Relaxed structures from a DFT study of Sn on S's site in free-standing monolayer 2H-WS2

They can include metastable forms and reference structures, such as a clean host or a free molecule. Learned potentials proposed many of the starting structures, and made any amorphous part.

A slab (S71SnW36, net moment 2 μB), relaxed in HSE06:
108
Lattice="18.9535 0 0 -9.4768 16.4142 0 0 0 19" pbc="T T F"
S 0 1.824 7.54
S 3.167 1.826 7.556
S 6.319 1.827 7.587
S 9.477 1.826 7.593
S 12.634 1.827 7.587
S 15.787 1.826 7.556
S -1.585 4.566 7.556
S 1.585 4.566 7.556
S 4.742 4.562 7.587
S 7.898 4.561 7.595
S 11.055 4.561 7.595
S 14.212 4.562 7.587
S -3.162 7.296 7.587
S 0 7.298 7.582
S 3.162 7.296 7.587
S 6.319 7.296 7.595
S 9.477 7.296 7.597
S 12.634 7.296 7.595
S -4.74 10.031 7.593
S -1.58 10.032 7.589
S 1.58 10.032 7.589
S 4.74 10.031 7.593
S 7.897 10.03 7.594
S 11.056 10.03 7.594
S -6.319 12.765 7.587
S -3.159 12.766 7.589
S 0 12.767 7.59
S 3.159 12.766 7.589
S 6.319 12.765 7.587
S 9.477 12.763 7.587
S -7.895 15.495 7.556
S -4.737 15.502 7.582
S -1.578 15.504 7.589
S 1.578 15.504 7.589
S 4.736 15.502 7.582
S 7.895 15.495 7.556
W 0 0.018 9.088
W 3.146 0.008 9.124
W 6.316 0.002 9.143
W 9.477 0.001 9.149
W 12.638 0.002 9.143
W 15.807 0.008 9.124
W -1.565 2.728 9.087
W 1.565 2.728 9.088
W 4.732 2.736 9.138
W 14.222 2.736 9.138
W -3.156 5.467 9.138
W 0 5.458 9.124
W 3.156 5.467 9.138
W -1.58 8.205 9.143
W 1.58 8.205 9.143
W -3.159 10.943 9.149
W 0 10.943 9.147
W 3.159 10.944 9.149
W -7.901 13.685 9.138
W -4.741 13.68 9.143
W -1.58 13.68 9.147
W 1.58 13.68 9.147
W 4.741 13.68 9.143
W 7.9 13.685 9.138
W 7.895 2.736 9.151
W 11.058 2.736 9.151
W 6.317 5.472 9.151
W 9.477 5.472 9.154
W 12.636 5.472 9.151
W -4.737 8.206 9.151
W 4.737 8.206 9.151
W 7.897 8.208 9.154
W 11.057 8.208 9.154
W -6.319 10.945 9.151
W 6.319 10.945 9.151
W 9.477 10.944 9.151
S 3.12 1.822 10.682
S 6.307 1.824 10.702
S 9.477 1.823 10.708
S 12.646 1.824 10.702
S 15.833 1.822 10.682
S -1.558 4.528 10.682
S 1.558 4.528 10.682
S 4.731 4.556 10.7
S 7.895 4.559 10.71
S 11.059 4.559 10.71
S 14.223 4.556 10.7
S -3.153 7.287 10.702
S 0 7.281 10.692
S 3.153 7.287 10.702
S 6.315 7.295 10.71
S 9.477 7.296 10.713
S 12.638 7.295 10.71
S -4.737 10.032 10.708
S -1.579 10.028 10.704
S 1.579 10.028 10.704
S 4.737 10.032 10.708
S 7.897 10.035 10.71
S 11.056 10.035 10.71
S -6.323 12.777 10.702
S -3.162 12.77 10.704
S 0 12.767 10.705
S 3.162 12.77 10.704
S 6.322 12.777 10.702
S 9.477 12.776 10.7
S -7.914 15.537 10.682
S -4.751 15.51 10.692
S -1.583 15.504 10.704
S 1.583 15.504 10.704
S 4.751 15.51 10.691
S 7.914 15.537 10.682
Sn 0 1.826 11.46

A slab (S71SnW36, charge +2), relaxed in rev-vdW-DF2:
108
Lattice="19.0394 0 0 -9.5197 16.4886 0 0 0 19" pbc="T T F"
S -0.002 1.833 7.36
S 6.349 1.843 7.536
S 9.521 1.838 7.545
S 12.694 1.841 7.534
S 3.187 1.853 7.466
S 15.862 1.857 7.467
S -1.61 4.571 7.467
S 1.61 4.576 7.465
S 4.772 4.584 7.534
S 7.938 4.583 7.548
S 11.105 4.583 7.547
S 14.271 4.585 7.533
S -3.181 7.323 7.534
S 0.001 7.331 7.519
S 3.184 7.322 7.534
S 6.353 7.328 7.548
S 12.69 7.328 7.547
S -4.764 10.072 7.545
S -1.589 10.074 7.534
S 1.592 10.074 7.534
S 4.768 10.072 7.545
S 7.937 10.071 7.548
S 11.106 10.071 7.548
S -6.354 12.817 7.536
S -3.175 12.82 7.535
S 0.002 12.824 7.536
S 3.178 12.821 7.534
S 6.357 12.818 7.534
S 9.522 12.812 7.534
S -7.944 15.551 7.466
S -4.753 15.569 7.52
S -1.584 15.576 7.535
S 1.587 15.576 7.534
S 4.758 15.571 7.519
S 7.948 15.555 7.465
S 9.522 7.327 7.553
W 0.004 0.069 8.975
W -1.528 2.714 8.988
W 1.529 2.711 8.976
W 3.14 0.019 9.052
W 6.341 0.006 9.105
W 9.522 0.002 9.115
W 12.702 0.006 9.104
W 15.904 0.022 9.052
W 4.744 2.752 9.102
W 7.931 2.75 9.123
W 11.113 2.75 9.121
W 14.3 2.75 9.1
W 0 5.453 9.052
W 3.167 5.476 9.1
W 6.35 5.496 9.123
W 9.522 5.495 9.129
W 12.694 5.496 9.122
W 15.875 5.478 9.1
W -1.587 8.234 9.104
W 1.589 8.233 9.104
W 4.762 8.238 9.122
W 7.935 8.243 9.129
W 11.108 8.243 9.129
W 14.281 8.238 9.121
W -3.174 10.99 9.115
W 0.002 10.987 9.11
W 3.177 10.99 9.114
W 6.353 10.994 9.122
W 9.521 10.989 9.123
W 12.69 10.993 9.123
W -4.767 13.742 9.105
W -1.589 13.742 9.11
W 1.592 13.742 9.11
W 4.771 13.744 9.104
W 7.947 13.755 9.1
W 11.096 13.752 9.102
S 3.086 1.82 10.628
S 15.958 1.828 10.624
S -1.537 4.503 10.624
S 1.536 4.502 10.623
S -7.966 15.654 10.628
S 7.975 15.655 10.623
S 6.329 1.831 10.685
S 9.523 1.83 10.696
S 12.716 1.83 10.683
S 4.75 4.575 10.684
S 7.932 4.577 10.704
S 11.112 4.576 10.703
S 14.293 4.572 10.683
S -3.16 7.309 10.683
S 0.001 7.284 10.657
S 3.163 7.309 10.683
S 6.344 7.326 10.703
S 9.522 7.327 10.707
S 12.699 7.325 10.703
S -4.757 10.075 10.696
S -1.583 10.066 10.685
S 1.586 10.065 10.684
S 4.76 10.076 10.695
S 7.934 10.08 10.703
S 11.108 10.079 10.704
S -6.354 12.84 10.685
S -3.178 12.829 10.685
S 0.002 12.823 10.684
S 3.183 12.83 10.684
S 6.359 12.843 10.683
S 9.52 12.836 10.684
S -4.792 15.591 10.658
S -1.593 15.575 10.685
S 1.598 15.575 10.685
S 4.798 15.594 10.657
Sn 0.2 1.714 11.64

A slab (S71SnW36, charge +1, net moment 1 μB), relaxed in rev-vdW-DF2:
108
Lattice="19.0394 0 0 -9.5197 16.4886 0 0 0 19" pbc="T T F"
S -0.014 1.844 7.443
S 3.187 1.847 7.497
S 6.352 1.839 7.548
S 12.684 1.837 7.546
S 15.846 1.843 7.499
S -1.604 4.593 7.505
S 1.593 4.563 7.528
S 14.264 4.592 7.543
S -7.941 15.556 7.501
S -4.746 15.564 7.53
S -1.578 15.57 7.548
S 7.955 15.577 7.526
S 9.518 1.836 7.556
S 4.758 4.588 7.565
S 7.928 4.588 7.566
S 11.096 4.588 7.559
S -3.18 7.334 7.554
S 0.004 7.325 7.56
S 3.177 7.315 7.577
S 6.343 7.332 7.58
S 9.512 7.335 7.574
S 12.684 7.337 7.562
S -4.764 10.076 7.562
S -1.583 10.072 7.561
S 1.595 10.069 7.572
S 4.766 10.073 7.583
S 7.931 10.08 7.58
S 11.099 10.079 7.569
S -6.351 12.818 7.552
S -3.168 12.817 7.551
S 0.008 12.818 7.56
S 3.183 12.819 7.569
S 6.362 12.828 7.574
S 9.515 12.824 7.566
S 1.591 15.57 7.554
S 4.764 15.57 7.551
W 0.05 0.074 9.042
W -1.581 2.74 9.04
W 1.558 2.67 9.041
W 3.162 0.009 9.08
W 6.348 0.001 9.116
W 9.522 0.001 9.128
W 12.698 0.007 9.124
W 15.887 0.031 9.097
W 4.752 2.743 9.12
W 7.931 2.749 9.134
W 11.105 2.752 9.131
W 14.279 2.756 9.109
W -0.015 5.46 9.104
W 3.161 5.47 9.141
W 6.343 5.495 9.148
W 9.515 5.499 9.144
W 12.686 5.501 9.132
W 15.86 5.491 9.115
W -1.589 8.236 9.133
W 1.586 8.232 9.145
W 11.103 8.249 9.146
W 14.276 8.244 9.137
W -6.348 10.996 9.139
W -3.172 10.99 9.134
W 0.003 10.987 9.14
W -4.76 13.74 9.119
W -1.584 13.739 9.127
W 1.593 13.741 9.136
W 4.77 13.748 9.14
W -7.933 13.753 9.124
W 7.95 13.766 9.14
W 4.757 8.238 9.159
W 7.93 8.247 9.156
W 3.177 10.991 9.151
W 6.351 11 9.158
W 9.52 10.998 9.15
S 3.132 1.805 10.667
S 6.337 1.825 10.699
S 9.52 1.831 10.706
S 12.703 1.838 10.697
S 15.903 1.844 10.667
S -1.578 4.533 10.671
S 1.531 4.484 10.668
S 4.751 4.562 10.713
S 7.931 4.574 10.719
S 11.106 4.579 10.713
S 14.279 4.579 10.695
S -3.173 7.315 10.705
S -0.007 7.293 10.698
S 3.161 7.304 10.723
S 6.344 7.323 10.732
S 9.52 7.328 10.725
S 12.693 7.328 10.716
S -4.759 10.078 10.712
S -1.587 10.069 10.711
S 1.584 10.069 10.72
S 4.76 10.078 10.731
S 7.936 10.083 10.732
S 11.11 10.083 10.722
S -6.345 12.84 10.702
S -3.175 12.829 10.701
S 0 12.826 10.708
S 3.179 12.834 10.717
S 9.529 12.844 10.714
S 6.36 12.85 10.72
S -7.932 15.63 10.667
S -4.774 15.583 10.677
S -1.59 15.574 10.698
S 1.594 15.579 10.704
S 4.785 15.597 10.691
S 7.984 15.672 10.665
Sn -0.053 1.864 11.557

A slab (S71SnW36, net moment 2 μB), relaxed in rev-vdW-DF2:
108
Lattice="19.0394 0 0 -9.5197 16.4886 0 0 0 19" pbc="T T F"
S 0.001 1.832 7.516
S 3.178 1.836 7.537
S 15.862 1.837 7.533
S -1.592 4.583 7.533
S 1.593 4.582 7.536
S -7.934 15.567 7.537
S 7.936 15.567 7.534
S 6.347 1.834 7.566
S 9.518 1.834 7.57
S 12.691 1.834 7.562
S 4.763 4.582 7.566
S 7.933 4.581 7.573
S 11.104 4.581 7.57
S 14.276 4.582 7.561
S -3.176 7.33 7.562
S 0.001 7.33 7.558
S 3.177 7.328 7.565
S 6.347 7.328 7.573
S 9.519 7.328 7.575
S 12.691 7.329 7.57
S -4.762 10.076 7.569
S -1.587 10.078 7.565
S 1.588 10.077 7.565
S 4.762 10.075 7.57
S 7.934 10.075 7.572
S 11.106 10.075 7.572
S -6.348 12.822 7.565
S -3.174 12.824 7.566
S 0 12.825 7.566
S 3.174 12.823 7.565
S 6.349 12.822 7.563
S 9.521 12.821 7.564
S -4.759 15.572 7.561
S -1.586 15.573 7.566
S 1.585 15.573 7.564
S 4.76 15.572 7.557
W 0 0.025 9.086
W 3.16 0.008 9.121
W 6.344 0.001 9.139
W 9.52 0 9.142
W 12.696 0.001 9.135
W 15.881 0.008 9.116
W -1.565 2.737 9.085
W 1.565 2.736 9.087
W 4.753 2.747 9.134
W 7.931 2.747 9.146
W 11.108 2.748 9.143
W 14.286 2.748 9.129
W -3.17 5.491 9.129
W 0 5.481 9.118
W 3.169 5.491 9.133
W 6.345 5.495 9.147
W 9.519 5.495 9.149
W 12.694 5.496 9.143
W -4.759 8.243 9.144
W -1.587 8.242 9.136
W 1.587 8.242 9.137
W 4.758 8.243 9.146
W 7.933 8.244 9.15
W 11.107 8.244 9.148
W -6.347 10.994 9.145
W -3.173 10.992 9.142
W 0 10.992 9.14
W 3.174 10.993 9.142
W 6.347 10.994 9.145
W 9.52 10.993 9.145
W -7.935 13.747 9.133
W -4.762 13.741 9.139
W -1.587 13.741 9.141
W 1.588 13.741 9.14
W 4.763 13.742 9.136
W 7.937 13.747 9.131
S 3.132 1.83 10.695
S 6.336 1.831 10.716
S 9.521 1.83 10.719
S 12.704 1.831 10.711
S 15.905 1.83 10.691
S -1.566 4.548 10.691
S 1.563 4.548 10.693
S 4.751 4.576 10.713
S 7.931 4.578 10.723
S 11.11 4.578 10.72
S 14.288 4.575 10.708
S -3.167 7.319 10.712
S -0.001 7.313 10.702
S 3.166 7.32 10.715
S 6.344 7.327 10.723
S 9.52 7.328 10.724
S 12.696 7.326 10.72
S -4.758 10.076 10.719
S -1.585 10.073 10.715
S 1.586 10.073 10.715
S 4.759 10.078 10.72
S 7.933 10.08 10.722
S 11.107 10.079 10.722
S -6.351 12.834 10.715
S -3.175 12.827 10.716
S 0.001 12.825 10.715
S 3.177 12.828 10.715
S 6.351 12.835 10.713
S 9.52 12.834 10.712
S -7.951 15.609 10.694
S -4.773 15.58 10.705
S -1.589 15.573 10.716
S 1.592 15.574 10.714
S 4.774 15.581 10.701
S 7.951 15.609 10.692
Sn -0.002 1.833 11.484

A slab (S71SnW36, charge -1, net moment 1 μB), relaxed in rev-vdW-DF2:
108
Lattice="19.0394 0 0 -9.5197 16.4886 0 0 0 19" pbc="T T F"
S 0.009 1.839 7.588
S 3.191 1.828 7.569
S 6.357 1.829 7.579
S 9.522 1.831 7.585
S 12.688 1.83 7.582
S 15.852 1.826 7.566
S -1.578 4.566 7.589
S 1.591 4.595 7.572
S 4.77 4.587 7.576
S 7.942 4.583 7.586
S 11.113 4.582 7.592
S 14.285 4.581 7.594
S -3.17 7.321 7.6
S -0.002 7.323 7.592
S 3.175 7.337 7.582
S 6.352 7.335 7.587
S 9.527 7.334 7.596
S 12.699 7.33 7.601
S -4.761 10.076 7.604
S -1.591 10.072 7.597
S 1.581 10.076 7.588
S 4.76 10.079 7.587
S 7.938 10.082 7.594
S 11.11 10.082 7.602
S -6.351 12.831 7.599
S -3.178 12.822 7.596
S -0.007 12.819 7.589
S 3.165 12.82 7.583
S 6.343 12.822 7.584
S 9.523 12.831 7.594
S -7.941 15.589 7.588
S -4.763 15.572 7.589
S -1.589 15.567 7.586
S 1.579 15.567 7.582
S 4.747 15.565 7.574
S 7.922 15.567 7.568
W 18.993 0.027 9.141
W 17.445 2.693 9.141
W 1.61 2.756 9.138
W 4.771 2.751 9.145
W 3.18 5.503 9.147
W 6.335 16.484 9.147
W 3.176 0.02 9.159
W 6.348 -0.001 9.159
W 7.937 2.747 9.159
W 11.107 2.745 9.162
W 14.277 2.738 9.156
W -3.163 5.484 9.166
W 0.017 5.486 9.162
W 6.353 5.5 9.157
W 9.525 5.497 9.166
W 12.698 5.493 9.17
W -4.754 8.242 9.178
W -1.584 8.24 9.172
W 1.587 8.245 9.162
W 4.761 8.248 9.161
W 7.936 8.249 9.167
W 11.11 8.247 9.175
W -6.346 10.999 9.177
W -3.173 10.992 9.175
W -0.002 10.991 9.168
W 3.169 10.991 9.162
W 6.344 10.996 9.164
W 9.52 11 9.171
W -4.761 13.745 9.17
W -1.589 13.739 9.166
W 1.581 13.737 9.16
W 4.752 13.737 9.155
W 7.924 13.746 9.157
W -7.938 13.757 9.166
W -0.002 16.486 9.16
W 3.165 16.483 9.155
S 3.172 1.846 10.731
S 6.346 1.834 10.731
S 9.519 1.829 10.736
S 12.694 1.824 10.733
S 15.872 1.808 10.735
S -1.561 4.529 10.726
S 1.598 4.567 10.731
S 4.763 4.581 10.723
S 7.934 4.58 10.735
S 11.109 4.576 10.741
S 14.289 4.567 10.738
S -3.163 7.314 10.747
S 0.006 7.318 10.738
S 3.174 7.325 10.733
S 6.347 7.329 10.736
S 9.52 7.329 10.744
S 12.697 7.324 10.749
S -1.584 10.073 10.747
S 1.587 10.074 10.74
S 4.758 10.078 10.737
S 7.931 10.082 10.742
S 11.105 10.083 10.749
S -6.353 12.841 10.747
S -3.175 12.828 10.746
S -0.001 12.824 10.741
S 3.169 12.824 10.735
S 6.34 12.831 10.735
S 9.514 12.841 10.739
S -7.961 15.624 10.725
S -4.764 15.583 10.736
S -1.589 15.574 10.738
S 1.583 15.57 10.734
S 4.753 15.569 10.727
S 7.917 15.596 10.734
S -4.759 10.078 10.751
Sn 0.038 1.858 11.434

A slab (S71SnW36, charge -2), relaxed in rev-vdW-DF2:
108
Lattice="19.0394 0 0 -9.5197 16.4886 0 0 0 19" pbc="T T F"
S 3.177 1.82 7.614
S 6.348 1.827 7.608
S 9.519 1.829 7.608
S 12.691 1.826 7.605
S 15.864 1.82 7.611
S -1.578 4.59 7.611
S 1.578 4.588 7.614
S 4.756 4.578 7.61
S 7.931 4.577 7.61
S 11.107 4.577 7.608
S 14.283 4.578 7.606
S -3.169 7.333 7.605
S 0 7.331 7.607
S 3.169 7.332 7.607
S 6.343 7.328 7.61
S 9.519 7.328 7.609
S 12.695 7.329 7.608
S -4.758 10.078 7.607
S -1.585 10.08 7.606
S 1.585 10.08 7.606
S 4.757 10.077 7.608
S 7.931 10.079 7.609
S 11.108 10.079 7.609
S -6.341 12.826 7.607
S -3.17 12.825 7.607
S 0 12.825 7.606
S 3.169 12.824 7.606
S 6.341 12.825 7.606
S 9.52 12.829 7.608
S -7.922 15.577 7.614
S -4.758 15.572 7.609
S -1.585 15.57 7.607
S 1.584 15.569 7.606
S 4.758 15.571 7.607
S 7.921 15.575 7.611
S 0.001 1.832 7.659
W 4.763 2.741 9.18
W 7.933 2.743 9.184
W 11.106 2.743 9.182
W 14.276 2.741 9.175
W 1.596 2.753 9.192
W 17.445 2.755 9.19
W -3.17 5.503 9.175
W -0.001 5.507 9.19
W 3.168 5.503 9.179
W 6.343 5.495 9.182
W 9.519 5.494 9.182
W 12.695 5.495 9.179
W -4.756 8.247 9.181
W 4.756 8.247 9.183
W 7.931 8.245 9.182
W 11.108 8.245 9.182
W -1.584 8.252 9.181
W 1.584 8.252 9.182
W -6.342 10.995 9.182
W -3.17 10.994 9.182
W 0 10.996 9.182
W 3.17 10.994 9.182
W 6.342 10.994 9.182
W 9.52 10.996 9.18
W -7.925 13.741 9.177
W -4.753 13.739 9.183
W -1.584 13.739 9.183
W 1.584 13.739 9.182
W 4.752 13.739 9.181
W 7.925 13.741 9.177
W -6.338 16.484 9.193
W -3.168 16.483 9.184
W 0 16.485 9.183
W 3.168 16.483 9.181
W 6.338 16.483 9.189
W 9.517 16.478 9.192
S 14.286 4.576 10.748
S 9.52 12.833 10.75
S 3.165 1.83 10.768
S 6.345 1.827 10.759
S 9.52 1.829 10.757
S 12.695 1.828 10.755
S 15.874 1.83 10.763
S -1.582 4.575 10.765
S 1.579 4.575 10.766
S 4.753 4.577 10.751
S 7.931 4.578 10.756
S 11.109 4.578 10.754
S -3.169 7.329 10.755
S 0 7.337 10.76
S 3.168 7.33 10.757
S 6.344 7.328 10.756
S 9.52 7.328 10.755
S 12.696 7.327 10.754
S -4.757 10.078 10.757
S -1.586 10.08 10.758
S 1.585 10.08 10.758
S 4.757 10.078 10.757
S 7.932 10.079 10.755
S 11.107 10.079 10.755
S -6.343 12.828 10.757
S -3.17 12.823 10.759
S 0 12.824 10.759
S 3.17 12.824 10.758
S 6.343 12.828 10.756
S -7.936 15.581 10.765
S -4.753 15.568 10.762
S -1.584 15.57 10.76
S 1.585 15.57 10.758
S 4.753 15.568 10.759
S 7.934 15.58 10.766
Sn -0.002 1.832 11.395
